Relaxed crystal structures

Mn3Sb2O6 (P1), relaxed in r2SCAN+U:
{"group": "P1", "cell": {"a": 5.496, "b": 5.514, "c": 7.137, "alpha": 82.53, "beta": 77.27, "gamma": 64.76}, "sites": [["Mn", "1a", 0, 0, 0], ["Mn", "1a", 0.2449, 0.3727, 0.1005], ["Mn", "1a", 0.6507, 0.6523, 0.9964], ["Sb", "1a", 0.169, 0.5819, 0.684], ["Sb", "1a", 0.5695, 0.9588, 0.3602], ["O", "1a", 0.0528, 0.3397, 0.876], ["O", "1a", 0.3309, 0.9622, 0.1851], ["O", "1a", 0.3511, 0.6326, 0.8769], ["O", "1a", 0.6268, 0.2519, 0.1899], ["O", "1a", 0.8392, 0.8789, 0.7922], ["O", "1a", 0.8864, 0.695, 0.2032]]}

NaMnSbO3 (P-1), relaxed in r2SCAN+U:
{"group": "P-1", "cell": {"a": 5.928, "b": 5.486, "c": 7.25, "alpha": 93.28, "beta": 102.43, "gamma": 118.3}, "sites": [["Sb", "2i", 0.6432, 0.8171, 0.335], ["Mn", "2i", 0.2553, 0.091, 0.1486], ["Na", "2i", 0.8921, 0.4236, 0.1693], ["O", "2i", 0.8662, -0.0346, 0.1527], ["O", "2i", 0.3088, 0.7462, 0.162], ["O", "2i", 0.5873, 0.4394, 0.2953]]}

NaMnSbO3 (P-1), relaxed in r2SCAN+U:
{"group": "P-1", "cell": {"a": 5.101, "b": 6.857, "c": 5.91, "alpha": 80.91, "beta": 63.98, "gamma": 88.28}, "sites": [["Sb", "2i", 0.1684, 0.1195, 0.1861], ["Mn", "2i", 0.4297, 0.2073, 0.569], ["Na", "2i", 0.8265, 0.405, 0.835], ["O", "2i", 0.7485, 0.1048, 0.2646], ["O", "2i", 0.2975, 0.3309, 0.8884], ["O", "2i", 0.1318, 0.2935, 0.4289]]}

Mn2Sb2O5 (C2), relaxed in r2SCAN+U:
{"group": "C2", "cell": {"a": 14.424, "b": 4.298, "c": 5.217, "beta": 98.32}, "sites": [["Mn", "4c", 0.2372, 0, 0.7552], ["Sb", "4c", 0.0824, 0.0741, 0.253], ["O", "2a", 0, 0.8107, 0], ["O", "4c", 0.1704, 0.2088, 0.0213], ["O", "4c", 0.1716, 0.7688, 0.427]]}

NaMnSbO3 (P-1), relaxed in r2SCAN+U:
{"group": "P-1", "cell": {"a": 5.553, "b": 5.599, "c": 6.847, "alpha": 87.81, "beta": 96.16, "gamma": 119.95}, "sites": [["Na", "1a", 0, 0, 0], ["Na", "1b", 0, 0, 0.5], ["Sb", "2i", 0.6619, 0.3055, 0.3454], ["Mn", "2i", 0.2866, 0.6143, 0.1435], ["O", "2i", 0.8779, 0.5573, 0.1433], ["O", "2i", 0.3027, 0.2741, 0.2602], ["O", "2i", 0.6277, 0.9751, 0.2304]]}

NaMnSbO4 (Imma), relaxed in r2SCAN+U:
{"group": "Imma", "cell": {"a": 6.111, "b": 6.307, "c": 9.167}, "sites": [["Sb", "4a", 0, 0, 0], ["Na", "4d", 0.25, 0.25, 0.75], ["Mn", "4e", 0, 0.25, 0.3493], ["O", "8h", 0, 0.0027, 0.209], ["O", "8i", 0.2224, 0.25, 0.0022]]}

NaMn3SbO6 (C2), relaxed in r2SCAN+U:
{"group": "C2", "cell": {"a": 5.484, "b": 9.502, "c": 5.475, "beta": 107.5}, "sites": [["Na", "2a", 0, 0, 0], ["Mn", "2a", 0, 0.3397, 0], ["Mn", "2b", 0, 0.1645, 0.5], ["Mn", "2b", 0, 0.8261, 0.5], ["Sb", "2b", 0, 0.5023, 0.5], ["O", "4c", 0.2585, -0.0141, 0.7115], ["O", "4c", 0.2015, 0.3492, 0.7273], ["O", "4c", 0.2279, 0.6536, 0.7029]]}
